Relaxed structures from a DFT study of the reaction Si-N + H2 → Si-H + H-N of one molecule with one Si-N bond in hydrogenated amorphous silicon nitride (SiN:H) with 20% H (modelled as Si44N62H26)

They can include metastable forms, forms that only their symmetry keeps from distorting, and reference structures, such as a clean host or a free molecule. Many lattices were held, and may come from another functional. Learned potentials proposed many of the starting structures, and made any amorphous part.

A cell of the film with the gas or its products, at a minimum along the reaction's path (28 H, 62 N and 44 Si atoms), relaxed in r2SCAN+rVV10:
134
Lattice="11.3956 -0.1484 0.1518 -0.1483 11.091 -0.0746 0.1514 -0.0749 10.7624" pbc="T T T"
Si 4.281 3.011 0.046
N 1.557 4.77 0.125
N 7.661 5.683 0.231
H 9.598 7.573 0.235
N 1.603 10.543 0.345
Si 8.641 2.458 0.395
N 5.622 4.02 0.473
Si 3.851 7.281 0.511
N 6.031 10.271 0.475
N 9.853 1.251 0.575
H 2.565 10.645 0.666
Si 11.051 2.44 0.76
N 9.787 3.692 0.923
Si 6.665 6.934 0.969
N 7.241 1.747 1.097
H 3.623 5.982 1.146
N 0.764 7.443 1.073
Si 7.553 9.768 1.126
Si 0.733 9.324 1.26
N 10.56 9.909 1.365
N 3.312 3.092 1.499
Si 8.827 5.033 1.461
H 3.544 8.361 1.483
Si 1.731 3.886 1.602
N 7.631 8.159 1.702
N 0.736 2.448 1.9
Si 5.99 4.489 2.171
N 5.785 6.211 2.301
N 9.651 6.308 2.273
Si 0 6.461 2.329
N 8.074 10.792 2.458
N 7.713 4.305 2.592
N 0.647 4.871 2.554
H 5.077 0.118 2.727
Si 7.216 1.169 2.75
Si 9.766 10.393 2.84
N 5.425 1.057 2.939
Si 4.123 2.261 2.894
N 1.286 9.348 2.883
Si 8.692 7.615 3.009
H 2.059 8.683 2.977
Si 0.995 1.557 3.306
N 5.042 3.697 3.436
N 2.748 1.391 3.527
N 9.779 8.833 3.591
N 11.219 0.16 3.745
H 5.173 8.341 3.748
Si 5.828 7.013 3.861
N 0.23 7.087 3.89
Si 0.021 8.752 3.93
N 7.919 2.057 4.104
Si 0.178 4.186 4.095
H 3.008 0.71 4.243
Si 8.217 3.823 4.188
N 7.526 7.218 4.226
N 0.48 2.581 4.59
N 9.869 4.373 4.78
Si 5.321 4.379 5.019
N 1.481 4.93 4.982
N 4.906 6.112 5.08
H 7.854 6.808 5.098
Si 1.055 6.526 5.249
N 7.03 4.427 5.315
Si 11.016 -0.18 5.439
N 9.312 0.05 5.461
N 2.378 7.556 5.547
N 0.226 9.471 5.477
Si 8.033 1.228 5.644
H 6.895 10.212 5.596
H 1.87 4.472 5.805
H 8.8 10.416 6.005
H 2.7 10.189 6.084
N 6.912 -0.001 6.174
Si 1.769 9.059 6.245
Si 0.609 2.43 6.287
H 4.993 2.484 6.343
N 4.654 3.452 6.337
Si 3.808 6.799 6.263
Si 10.199 4.919 6.459
N 0.22 0.783 6.678
N 11.249 6.336 6.663
H 2.004 2.621 6.768
N 7.827 2.465 6.918
H 4.33 0.079 6.962
Si 7.38 4.157 6.991
N 11.041 3.542 7.133
H 9.697 9.143 7.136
N 8.749 5.16 7.322
N 4.208 8.09 7.35
N 3.512 5.509 7.406
H 5.191 8.28 7.568
N 4.879 0.446 7.739
N 9.292 9.867 7.732
Si 6.295 10.907 7.74
H 0.098 4.017 7.841
H 8.609 6.021 7.848
Si 4.516 4.203 7.915
N 1.556 8.514 7.894
H 2.402 1.179 7.978
Si 0.181 7.401 7.953
Si 10.57 0.079 8.14
H 10.25 2.303 8.185
H 3.124 5.943 8.248
H 1.522 4.207 8.327
N 6.235 4.476 8.363
H 10.4 8.034 8.4
N 9.742 1.472 8.527
Si 8.154 1.975 8.534
N 6.561 9.334 8.522
N 2.505 0.513 8.738
Si 3.113 8.4 8.688
H 8.412 7.673 8.918
Si 8.256 9.143 8.903
N 7.117 0.777 9.093
Si 4.075 0.242 9.222
N 0.382 6.288 9.215
N 3.701 3.485 9.315
N 11.195 10.621 9.485
Si 1.971 3.601 9.562
H 10.942 5.59 9.57
N 4.014 9.632 9.578
N 8.127 3.163 9.751
Si 1.345 0.481 9.935
N 2.901 7.185 9.922
Si 6.96 4.387 10.013
Si 5.602 9.124 9.992
N 1 2.235 10.073
H 10.096 7.552 10.348
N 8.638 9.855 10.42
N 4.805 1.25 10.478
Si 1.465 6.4 10.507
Si 6.445 0.755 10.722
N 5.621 7.522 10.66
Si 10.089 10.631 10.776

A cell of the film after the reaction (28 H, 62 N and 44 Si atoms), relaxed in r2SCAN+rVV10:
134
Lattice="11.3956 -0.1484 0.1518 -0.1483 11.091 -0.0746 0.1514 -0.0749 10.7624" pbc="T T T"
H 1.145 8.987 -0.016
N 1.594 4.684 0.129
N 7.62 5.675 0.232
Si 8.575 2.475 0.398
N 1.868 0.193 0.491
N 9.795 1.302 0.485
N 5.586 4.01 0.471
Si 3.79 7.208 0.491
N 6.017 10.246 0.469
Si 10.985 2.491 0.712
N 9.724 3.714 0.933
H 11.267 7.581 0.864
Si 6.618 6.919 0.979
N 0.502 6.993 1.027
H 2.31 0.89 1.081
N 7.194 1.735 1.103
H 3.61 5.905 1.133
Si 7.541 9.747 1.116
Si 0.922 9.915 1.09
N 10.625 10.09 1.334
N 3.284 3.022 1.493
Si 8.746 5.021 1.48
H 3.448 8.271 1.462
Si 1.703 3.816 1.604
N 7.594 8.143 1.7
N 0.683 2.393 1.842
Si 5.944 4.465 2.176
N 5.762 6.188 2.318
N 9.545 6.255 2.357
N 8.066 10.782 2.437
N 7.653 4.252 2.598
N 0.611 4.741 2.611
Si 11.272 6.117 2.554
H 2.093 8.671 2.645
H 5.05 0.085 2.735
N 1.316 9.333 2.655
Si 7.19 1.143 2.751
Si 9.766 10.405 2.803
Si 4.103 2.226 2.901
N 5.399 1.021 2.959
Si 8.651 7.621 3.019
Si 0.946 1.552 3.291
N 4.995 3.674 3.437
N 2.703 1.373 3.51
N 9.806 8.819 3.488
N 11.221 0.127 3.735
H 5.109 8.32 3.738
N 0.272 7.079 3.83
Si 0.086 8.749 3.754
Si 5.792 7.008 3.869
N 7.895 2.019 4.115
H 2.937 0.699 4.242
Si 8.182 3.785 4.192
Si 0.151 4.127 4.155
N 7.481 7.275 4.253
N 0.445 2.529 4.603
N 9.841 4.337 4.794
Si 5.294 4.358 5.018
N 1.432 4.907 5.029
N 4.885 6.091 5.082
H 7.81 6.821 5.104
Si 1.019 6.521 5.234
N 7.005 4.41 5.312
N 0.275 9.435 5.347
Si 10.861 10.846 5.338
N 9.297 -0.006 5.441
N 2.365 7.517 5.539
H 6.839 10.18 5.617
Si 8.016 1.184 5.656
H 1.793 4.493 5.888
H 8.768 10.34 5.948
H 2.698 10.147 6.1
N 6.897 -0.035 6.208
Si 1.758 9.018 6.215
Si 0.578 2.377 6.299
H 4.984 2.45 6.327
N 4.637 3.415 6.328
Si 3.787 6.769 6.266
Si 10.174 4.895 6.47
N 11.193 6.341 6.639
N 0.202 0.718 6.658
H 1.971 2.584 6.765
N 7.787 2.44 6.914
H 4.301 -0.047 7.018
Si 7.356 4.133 6.988
N 11.019 3.509 7.137
H 9.652 9.068 7.125
N 8.724 5.131 7.331
N 3.509 5.477 7.399
N 4.163 8.055 7.371
H 5.144 8.242 7.601
N 9.278 9.795 7.737
N 4.838 0.336 7.796
H 2.454 1.038 7.753
H 8.573 5.999 7.839
Si 6.268 10.856 7.772
Si 4.504 4.169 7.902
N 1.508 8.481 7.871
H 11.447 3.817 8.014
Si 0.135 7.372 7.951
Si 10.545 0.022 8.111
H 10.22 2.24 8.174
H 1.58 4.298 8.275
H 3.153 5.917 8.253
N 6.212 4.462 8.353
N 9.689 1.406 8.461
Si 8.119 1.943 8.527
H 10.366 7.991 8.473
N 6.538 9.284 8.557
N 2.485 0.617 8.672
Si 3.048 8.347 8.7
Si 8.241 9.089 8.925
H 8.402 7.618 8.978
N 7.102 0.739 9.104
N 0.306 6.222 9.187
Si 3.987 0.198 9.279
N 3.694 3.46 9.3
Si 1.97 3.625 9.495
N 11.222 10.664 9.466
H 10.803 5.673 9.618
N 3.927 9.574 9.621
N 8.087 3.147 9.737
Si 1.29 0.722 9.815
N 0.839 2.387 9.929
N 2.838 7.081 9.903
Si 6.923 4.376 10.003
Si 5.542 9.092 10.011
N 8.669 9.8 10.432
N 4.788 1.231 10.475
Si 1.418 6.234 10.456
Si 6.415 0.732 10.72
N 5.563 7.49 10.674
Si 10.076 10.687 10.733
Si 4.412 2.907 10.798

A cell of the film after the gas was taken out (26 H, 62 N and 44 Si atoms), relaxed in r2SCAN+rVV10:
132
Lattice="11.3956 -0.1484 0.1518 -0.1483 11.091 -0.0746 0.1514 -0.0749 10.7624" pbc="T T T"
Si 4.281 3.011 0.041
N 1.55 4.776 0.127
N 7.668 5.685 0.219
N 1.608 10.547 0.346
Si 8.642 2.455 0.39
N 5.624 4.02 0.469
Si 3.847 7.274 0.506
N 6.042 10.267 0.467
N 9.853 1.247 0.568
H 2.569 10.652 0.668
Si 11.051 2.439 0.754
N 9.788 3.69 0.914
Si 6.666 6.931 0.965
N 7.243 1.746 1.094
H 3.624 5.975 1.142
N 0.763 7.452 1.083
Si 7.561 9.758 1.123
Si 0.739 9.327 1.265
N 10.568 9.909 1.364
N 3.311 3.092 1.494
Si 8.832 5.036 1.45
H 3.54 8.354 1.478
Si 1.729 3.889 1.601
N 7.626 8.155 1.702
N 0.733 2.451 1.897
Si 5.994 4.487 2.167
N 9.656 6.316 2.248
N 5.787 6.207 2.297
Si -0.001 6.465 2.333
N 8.078 10.79 2.452
N 7.719 4.306 2.586
N 0.649 4.874 2.558
H 5.077 0.116 2.725
Si 7.218 1.166 2.746
Si 9.769 10.394 2.837
N 5.426 1.055 2.934
Si 4.124 2.26 2.889
N 1.289 9.35 2.89
Si 8.696 7.614 2.996
H 2.061 8.684 2.986
Si 0.995 1.561 3.304
N 5.044 3.695 3.431
N 2.749 1.393 3.523
N 9.779 8.833 3.586
N 11.22 0.163 3.743
H 5.183 8.339 3.744
Si 5.834 7.011 3.857
N 0.219 7.087 3.899
Si 0.019 8.753 3.932
N 7.92 2.056 4.1
Si 0.178 4.191 4.099
H 3.007 0.711 4.239
Si 8.218 3.823 4.184
N 7.534 7.211 4.218
N 0.484 2.585 4.59
N 9.868 4.376 4.782
Si 5.32 4.378 5.015
N 1.471 4.937 4.994
N 4.906 6.113 5.076
H 7.864 6.802 5.091
N 7.029 4.424 5.311
Si 1.045 6.532 5.262
Si 11.018 -0.177 5.437
N 9.315 0.052 5.459
N 0.222 9.473 5.479
Si 8.032 1.225 5.64
N 2.373 7.559 5.55
H 6.904 10.205 5.59
H 1.862 4.477 5.816
H 8.803 10.418 6.003
H 2.695 10.19 6.095
N 6.916 -0.009 6.17
Si 0.61 2.433 6.288
H 4.994 2.484 6.338
N 4.653 3.451 6.332
Si 3.806 6.799 6.26
Si 1.764 9.059 6.252
Si 10.197 4.921 6.465
N 0.222 0.785 6.676
N 11.243 6.341 6.683
H 2.002 2.628 6.776
N 7.822 2.461 6.915
H 4.342 0.066 6.961
Si 7.377 4.153 6.987
N 11.038 3.542 7.135
H 9.697 9.149 7.127
N 8.743 5.157 7.322
N 3.511 5.508 7.402
N 4.204 8.088 7.351
H 5.187 8.274 7.571
N 4.89 0.432 7.739
N 9.29 9.867 7.729
Si 6.307 10.893 7.739
H 0.09 4.016 7.845
Si 4.514 4.202 7.911
H 8.601 6.014 7.851
N 1.549 8.512 7.901
H 2.412 1.18 7.978
Si 0.159 7.416 7.975
Si 10.572 0.079 8.138
H 10.251 2.303 8.183
H 3.129 5.944 8.246
H 1.511 4.237 8.338
N 6.233 4.473 8.359
H 10.392 8.068 8.417
N 9.743 1.471 8.523
Si 8.155 1.97 8.53
N 6.574 9.317 8.523
N 2.513 0.513 8.737
Si 3.108 8.397 8.689
H 8.44 7.653 8.937
Si 8.271 9.124 8.904
N 7.129 0.763 9.093
Si 4.082 0.236 9.221
N 3.697 3.488 9.312
N 0.321 6.325 9.261
N 11.201 10.624 9.481
Si 1.968 3.611 9.562
H 10.871 5.647 9.628
N 4.018 9.626 9.579
N 8.124 3.158 9.747
Si 1.35 0.484 9.933
N 2.89 7.179 9.92
Si 6.961 4.386 10.007
Si 5.607 9.116 9.989
N 1.001 2.239 10.068
N 8.663 9.817 10.425
N 4.812 1.25 10.473
Si 1.448 6.407 10.514
Si 6.45 0.752 10.719
N 5.619 7.515 10.657
Si 10.098 10.625 10.774

A cell of the film with the gas or its products, at a minimum along the reaction's path (28 H, 62 N and 44 Si atoms), relaxed in r2SCAN+rVV10:
134
Lattice="11.3956 -0.1484 0.1518 -0.1483 11.091 -0.0746 0.1514 -0.0749 10.7624" pbc="T T T"
N 1.513 4.714 0.123
N 7.639 5.614 0.21
N 1.582 10.454 0.341
Si 8.608 2.385 0.38
N 5.596 3.945 0.464
Si 3.85 7.152 0.454
N 6.012 10.2 0.454
H 2.586 10.444 0.52
N 9.82 1.178 0.553
Si 11.015 2.371 0.742
N 9.751 3.618 0.912
Si 6.643 6.869 0.946
H 3.7 5.794 0.957
N 7.209 1.676 1.084
N 0.699 7.378 1.074
Si 7.533 9.694 1.108
Si 0.712 9.225 1.241
N 10.542 9.84 1.333
Si 8.793 4.965 1.445
N 3.273 3.017 1.484
H 3.52 8.175 1.471
Si 1.69 3.825 1.595
N 7.601 8.092 1.687
N 0.7 2.384 1.883
Si 5.958 4.429 2.158
N 9.614 6.245 2.243
N 5.754 6.151 2.279
Si -0.047 6.388 2.328
N 8.055 10.725 2.438
N 7.678 4.241 2.581
N 0.594 4.796 2.551
H 5.033 0.058 2.748
Si 7.188 1.099 2.736
Si 9.755 10.32 2.81
N 5.389 0.999 2.93
Si 4.088 2.207 2.883
N 1.281 9.226 2.854
H 2.787 6.848 3.028
Si 8.666 7.553 2.988
H 3.015 6.146 3.134
H 1.672 10.127 3.109
Si 0.937 1.54 3.31
N 5 3.645 3.425
N 2.697 1.368 3.557
N 9.766 8.764 3.568
N 11.197 0.113 3.726
H 5.145 8.28 3.734
Si 5.798 6.954 3.845
N 0.173 7.008 3.892
Si 0.018 8.671 3.91
N 7.889 1.992 4.089
Si 0.124 4.143 4.101
Si 8.179 3.761 4.178
N 7.5 7.154 4.207
H 2.927 0.908 4.442
N 0.414 2.537 4.597
N 9.821 4.326 4.783
Si 5.285 4.321 5.012
N 1.426 4.873 4.994
N 4.885 6.054 5.081
H 7.827 6.742 5.079
N 6.992 4.357 5.306
Si 1.01 6.471 5.259
Si 10.841 10.853 5.344
N 9.287 -0.011 5.443
N 0.227 9.425 5.439
Si 8.005 1.162 5.628
N 2.335 7.483 5.574
H 6.876 10.143 5.577
H 1.815 4.411 5.815
H 8.776 10.354 5.988
H 2.684 10.119 6.084
N 6.888 -0.071 6.156
Si 1.746 8.993 6.245
Si 0.555 2.381 6.293
H 4.978 2.424 6.333
N 4.617 3.384 6.325
Si 3.775 6.733 6.26
Si 10.153 4.873 6.466
N 0.188 0.723 6.663
N 11.202 6.291 6.677
H 1.955 2.573 6.763
H 4.306 -0.008 6.948
N 7.793 2.398 6.904
Si 7.342 4.089 6.982
N 10.99 3.491 7.142
H 9.663 9.078 7.107
N 8.698 5.104 7.32
N 4.17 8.026 7.348
N 3.482 5.441 7.399
H 5.152 8.217 7.566
N 4.856 0.37 7.72
N 9.261 9.799 7.709
Si 6.274 10.832 7.722
Si 4.48 4.134 7.906
H 8.548 5.958 7.851
N 1.51 8.467 7.898
H 2.368 1.112 7.98
H 11.427 3.816 8.01
Si 0.126 7.362 7.97
Si 10.54 0.012 8.123
H 10.216 2.236 8.189
H 3.097 5.878 8.242
H 1.476 4.168 8.334
N 6.198 4.4 8.354
H 10.36 8.01 8.422
N 9.707 1.399 8.512
Si 8.121 1.905 8.518
N 6.54 9.258 8.501
N 2.482 0.443 8.736
Si 3.07 8.338 8.681
H 8.402 7.589 8.915
Si 8.236 9.06 8.883
N 7.091 0.701 9.079
Si 4.055 0.176 9.206
N 3.662 3.422 9.308
N 0.28 6.264 9.254
N 11.17 10.559 9.464
Si 1.934 3.545 9.559
N 3.988 9.565 9.57
N 8.095 3.09 9.737
H 10.801 5.651 9.654
Si 1.319 0.407 9.932
N 2.85 7.112 9.899
Si 6.929 4.315 10
Si 5.581 9.052 9.971
N 0.972 2.168 10.064
N 8.626 9.754 10.402
N 4.781 1.185 10.46
Si 1.41 6.346 10.506
N 5.614 7.446 10.612
Si 6.418 0.685 10.707
Si 4.401 2.868 10.795
Si 10.063 10.557 10.752

A cell of the film with the gas or its products, at a minimum along the reaction's path (28 H, 62 N and 44 Si atoms), relaxed in r2SCAN+rVV10:
134
Lattice="11.3956 -0.1484 0.1518 -0.1483 11.091 -0.0746 0.1514 -0.0749 10.7624" pbc="T T T"
N 1.666 4.703 0.233
N 7.627 5.651 0.184
Si 8.675 2.435 0.356
N 5.607 3.95 0.411
N 6.065 10.21 0.395
N 1.644 10.484 0.372
Si 3.819 7.311 0.537
H 2.649 10.467 0.546
N 9.915 1.262 0.627
Si 11.105 2.484 0.813
N 9.784 3.706 0.896
Si 6.627 6.891 0.949
N 7.267 1.679 1.02
N 0.654 7.412 1.113
Si 7.565 9.731 1.089
N 3.429 2.659 1.32
H 3.577 6.06 1.255
Si 0.746 9.27 1.267
Si 8.764 5.017 1.434
H 3.538 8.445 1.45
N 10.587 9.892 1.351
Si 2.084 3.721 1.626
N 7.54 8.15 1.698
N 0.814 2.525 1.957
Si 5.959 4.408 2.114
N 5.772 6.133 2.276
N 9.464 6.353 2.262
N 8.091 10.758 2.419
N 7.675 4.233 2.55
Si 11.149 6.393 2.511
N 0.268 4.935 2.583
H 5.143 -0.031 2.731
Si 7.229 1.11 2.689
Si 4.166 2.103 2.823
H 2.637 4.469 2.77
H 1.241 5.178 2.835
Si 9.786 10.387 2.81
N 5.462 0.924 2.908
N 1.284 9.271 2.889
Si 8.573 7.661 3.031
H 1.694 10.167 3.139
Si 0.985 1.617 3.357
N 5.011 3.59 3.359
N 2.739 1.435 3.625
N 9.734 8.845 3.586
N 11.236 0.173 3.732
H 5.026 8.246 3.687
Si 5.729 6.95 3.83
N 0.077 7.111 3.931
Si -0.004 8.77 3.94
N 7.9 2.012 4.056
Si 8.13 3.777 4.167
N 7.407 7.256 4.247
Si 11.356 4.023 4.272
H 2.951 1.131 4.579
N 0.365 2.586 4.631
N 9.72 4.344 4.845
N 1.296 4.939 4.931
Si 5.237 4.29 4.956
N 4.796 6.018 5.023
H 7.739 6.857 5.123
N 6.935 4.366 5.275
Si 0.917 6.529 5.272
Si 11.037 -0.146 5.44
N 9.345 0.071 5.474
N 0.234 9.501 5.473
H 6.961 10.15 5.492
Si 8.03 1.191 5.594
N 2.288 7.487 5.569
H 1.802 4.44 5.66
H 8.851 10.44 6.034
N 6.94 -0.08 6.09
H 2.701 10.104 6.13
Si 3.721 6.703 6.233
H 4.958 2.397 6.296
Si 0.544 2.467 6.33
N 4.59 3.355 6.282
Si 1.738 9.002 6.271
Si 10.1 4.92 6.513
N 0.241 0.794 6.697
N 11.152 6.343 6.734
H 1.949 2.691 6.762
H 4.242 10.982 6.768
N 7.834 2.431 6.865
Si 7.31 4.107 6.947
H 9.758 9.119 7.125
N 10.991 3.578 7.188
N 8.624 5.164 7.309
N 4.164 7.963 7.342
N 3.424 5.396 7.356
H 5.152 8.146 7.535
N 4.9 0.296 7.625
N 9.343 9.833 7.727
Si 6.341 10.807 7.656
H 0.106 4.102 7.842
Si 4.461 4.112 7.864
H 8.483 5.96 7.924
N 1.524 8.449 7.924
H 2.398 1.143 7.989
Si 0.146 7.348 8.059
Si 10.61 0.053 8.154
H 3.009 5.816 8.191
N 6.177 4.396 8.316
H 10.346 2.272 8.434
H 1.494 4.2 8.422
Si 8.187 1.942 8.472
N 6.602 9.245 8.478
N 9.77 1.436 8.579
H 10.41 8.006 8.602
N 2.531 0.48 8.747
Si 3.088 8.306 8.692
Si 8.304 9.104 8.897
N 7.206 0.678 8.978
H 8.472 7.635 8.975
Si 4.114 0.136 9.114
N 3.695 3.38 9.267
N 0.354 6.199 9.307
N 4.025 9.547 9.524
N 11.237 10.615 9.499
Si 1.996 3.563 9.617
N 8.121 3.123 9.704
H 10.881 5.565 9.691
Si 5.619 9.048 9.936
Si 1.391 0.451 9.97
Si 6.936 4.339 9.962
N 2.849 7.146 9.972
N 1.033 2.203 10.125
N 4.933 1.136 10.278
N 8.69 9.824 10.412
Si 6.537 0.662 10.604
Si 1.45 6.327 10.602
N 5.586 7.465 10.639
Si 4.521 2.756 10.678
Si 10.124 10.639 10.782

A cell of the film after the reaction (28 H, 62 N and 44 Si atoms), relaxed in r2SCAN+rVV10:
134
Lattice="11.3956 -0.1484 0.1518 -0.1483 11.091 -0.0746 0.1514 -0.0749 10.7624" pbc="T T T"
N 1.603 4.732 0.236
N 7.627 5.654 0.177
Si 8.669 2.421 0.357
N 5.612 3.953 0.426
N 6.059 10.217 0.406
N 1.64 10.476 0.356
Si 3.831 7.269 0.515
H 2.644 10.462 0.533
N 9.901 1.236 0.601
Si 11.12 2.414 0.765
N 9.787 3.691 0.879
Si 6.63 6.897 0.944
N 7.265 1.685 1.034
N 0.684 7.414 1.107
Si 7.562 9.73 1.091
H 3.621 5.979 1.163
Si 0.749 9.267 1.261
N 10.586 9.884 1.345
N 3.366 2.774 1.357
Si 8.755 5.027 1.416
H 3.536 8.363 1.47
Si 1.976 3.879 1.734
N 7.559 8.143 1.69
N 0.781 2.523 1.947
H 10.912 4.229 2.09
Si 5.959 4.42 2.124
N 9.518 6.343 2.229
N 5.773 6.146 2.273
N 8.089 10.756 2.422
N 0.213 4.837 2.531
Si 11.225 6.369 2.505
N 7.687 4.25 2.554
H 5.113 0.006 2.721
Si 7.218 1.115 2.699
Si 4.136 2.148 2.813
H 2.607 4.604 2.839
Si 9.785 10.376 2.81
N 5.442 0.958 2.897
N 1.293 9.27 2.88
Si 8.607 7.638 3.008
H 1.695 10.167 3.136
Si 0.98 1.609 3.34
N 5.018 3.609 3.375
N 2.731 1.422 3.601
N 9.755 8.825 3.576
N 11.232 0.17 3.726
H 5.073 8.265 3.703
Si 5.757 6.957 3.832
N 0.125 7.078 3.913
Si 0.013 8.745 3.929
N 7.903 2.017 4.06
Si 0.006 4.167 4.134
Si 8.148 3.784 4.172
N 7.447 7.228 4.226
H 2.95 1.073 4.538
N 0.396 2.579 4.631
N 9.75 4.338 4.851
N 1.332 4.939 4.91
Si 5.254 4.303 4.968
N 4.827 6.034 5.034
H 7.78 6.835 5.105
N 6.955 4.371 5.285
Si 0.959 6.518 5.269
Si 11.034 -0.163 5.429
N 9.338 0.055 5.457
N 0.24 9.484 5.459
H 6.948 10.155 5.512
Si 8.032 1.192 5.599
H 1.87 4.413 5.594
N 2.314 7.494 5.564
H 8.839 10.425 6.014
N 6.936 -0.07 6.105
H 2.709 10.116 6.104
Si 3.747 6.719 6.238
H 4.961 2.412 6.303
Si 0.566 2.451 6.329
N 4.598 3.371 6.293
Si 1.754 9.008 6.257
Si 10.123 4.913 6.514
N 0.235 0.781 6.686
N 11.18 6.335 6.715
H 1.967 2.666 6.779
H 4.38 -0.064 6.869
N 7.834 2.429 6.873
Si 7.324 4.11 6.957
H 9.738 9.123 7.116
N 11.015 3.567 7.187
N 8.65 5.154 7.32
N 4.178 7.988 7.341
N 3.442 5.416 7.362
H 5.164 8.174 7.539
N 4.903 0.331 7.649
N 9.323 9.838 7.718
Si 6.335 10.823 7.672
H 0.136 4.087 7.841
Si 4.465 4.125 7.878
H 8.511 5.951 7.935
N 1.533 8.465 7.909
H 2.406 1.153 7.99
Si 0.15 7.369 8.027
Si 10.598 0.052 8.143
H 3.026 5.839 8.196
N 6.185 4.399 8.325
H 10.32 2.28 8.351
H 1.488 4.216 8.447
Si 8.18 1.94 8.483
H 10.406 8.031 8.531
N 6.594 9.257 8.481
N 9.766 1.44 8.56
N 2.53 0.466 8.727
Si 3.094 8.324 8.685
H 8.464 7.629 8.948
Si 8.293 9.098 8.889
N 7.186 0.692 9.005
Si 4.111 0.158 9.136
N 3.69 3.411 9.289
N 0.334 6.243 9.293
N 4.024 9.562 9.532
N 11.228 10.601 9.483
Si 1.991 3.576 9.643
N 8.124 3.122 9.713
H 10.864 5.603 9.672
Si 1.389 0.431 9.946
N 2.855 7.148 9.948
Si 5.615 9.059 9.942
Si 6.932 4.333 9.969
N 1.038 2.184 10.095
N 4.898 1.16 10.328
N 8.681 9.806 10.406
Si 6.509 0.68 10.63
Si 1.444 6.347 10.573
N 5.596 7.469 10.627
Si 4.479 2.793 10.726
Si 10.118 10.611 10.769

A cell of the film with the gas or its products, at a minimum along the reaction's path (28 H, 62 N and 44 Si atoms), relaxed in r2SCAN+rVV10:
134
Lattice="11.3956 -0.1484 0.1518 -0.1483 11.091 -0.0746 0.1514 -0.0749 10.7624" pbc="T T T"
N 1.524 4.804 0.219
N 7.637 5.678 0.173
Si 8.636 2.448 0.337
N 1.639 10.499 0.34
N 5.617 3.991 0.399
N 6.056 10.219 0.381
Si 3.821 7.244 0.483
H 2.647 10.464 0.49
N 9.868 1.257 0.583
Si 11.064 2.459 0.763
N 9.757 3.703 0.846
Si 6.623 6.906 0.937
N 7.231 1.696 1.026
H 3.632 5.928 1.082
N 0.64 7.452 1.098
Si 7.559 9.743 1.074
Si 0.741 9.298 1.251
N 10.588 9.923 1.328
N 3.56 2.651 1.357
Si 8.781 5.038 1.422
H 3.516 8.304 1.474
H 3.474 3.627 1.674
N 7.519 8.171 1.694
Si 1.452 4.198 1.825
N 0.779 2.575 1.919
Si 5.98 4.421 2.113
N 9.467 6.398 2.233
N 5.763 6.145 2.264
N 8.097 10.775 2.398
N 7.692 4.264 2.55
Si 11.16 6.407 2.506
N 0.122 4.918 2.557
Si 7.239 1.117 2.695
H 2.618 4.521 2.665
Si 9.791 10.417 2.789
H 5.182 -0.078 2.858
Si 4.21 2.06 2.873
N 1.284 9.301 2.869
N 5.494 0.887 2.981
Si 8.573 7.686 3.012
H 1.685 10.201 3.12
Si 0.993 1.663 3.32
N 5.022 3.594 3.367
N 2.741 1.42 3.613
N 9.736 8.875 3.566
N 11.244 0.216 3.698
H 5.03 8.265 3.676
Si 5.732 6.969 3.817
N 0.083 7.133 3.91
Si -0.005 8.793 3.918
N 7.908 2.041 4.048
Si 8.14 3.807 4.169
N 7.412 7.275 4.232
Si 11.344 4.075 4.272
H 2.91 1.056 4.556
N 0.381 2.631 4.602
N 9.715 4.379 4.865
N 1.305 4.97 4.905
Si 5.242 4.312 4.962
N 4.8 6.038 5.013
H 7.746 6.863 5.102
Si 0.932 6.556 5.243
N 6.939 4.394 5.275
Si 11.045 -0.108 5.406
N 9.349 0.097 5.435
N 0.24 9.536 5.444
N 2.297 7.52 5.54
H 6.97 10.169 5.48
Si 8.031 1.216 5.584
H 1.805 4.468 5.635
H 8.853 10.455 5.979
N 6.95 -0.062 6.079
H 2.718 10.14 6.076
Si 3.721 6.729 6.215
Si 1.751 9.041 6.231
H 4.961 2.428 6.315
Si 0.562 2.503 6.304
N 4.59 3.385 6.293
Si 10.104 4.953 6.518
N 0.239 0.833 6.667
H 1.965 2.721 6.744
N 11.154 6.379 6.696
H 4.406 -0.081 6.81
N 7.815 2.451 6.857
Si 7.309 4.134 6.947
H 9.728 9.182 7.09
N 11.014 3.613 7.178
N 8.632 5.178 7.328
N 3.41 5.427 7.343
N 4.168 7.991 7.319
H 5.157 8.167 7.517
N 4.907 0.315 7.603
Si 6.346 10.819 7.643
N 9.313 9.89 7.7
H 0.144 4.132 7.827
Si 4.447 4.154 7.871
H 8.477 5.982 7.93
N 1.531 8.5 7.883
H 2.397 1.182 7.973
Si 0.128 7.428 7.991
Si 10.597 0.101 8.124
H 2.976 5.849 8.168
H 10.315 2.336 8.326
N 6.167 4.438 8.309
N 9.769 1.491 8.54
Si 8.174 1.959 8.46
H 1.493 4.245 8.473
H 10.41 8.124 8.483
N 6.594 9.255 8.461
N 2.528 0.505 8.72
Si 3.085 8.336 8.659
H 8.489 7.652 8.908
Si 8.298 9.119 8.867
N 7.211 0.681 8.974
Si 4.108 0.151 9.083
N 3.684 3.44 9.303
N 0.281 6.31 9.263
N 4.02 9.567 9.505
N 11.222 10.641 9.465
H 10.807 5.677 9.643
N 8.08 3.131 9.69
Si 1.981 3.599 9.676
Si 1.383 0.469 9.94
Si 6.935 4.379 9.949
N 2.826 7.168 9.927
Si 5.611 9.058 9.919
N 1.019 2.214 10.106
N 4.925 1.145 10.251
N 8.684 9.808 10.395
Si 1.383 6.42 10.54
Si 6.526 0.668 10.595
N 5.585 7.469 10.608
Si 4.56 2.766 10.659
Si 10.111 10.638 10.75
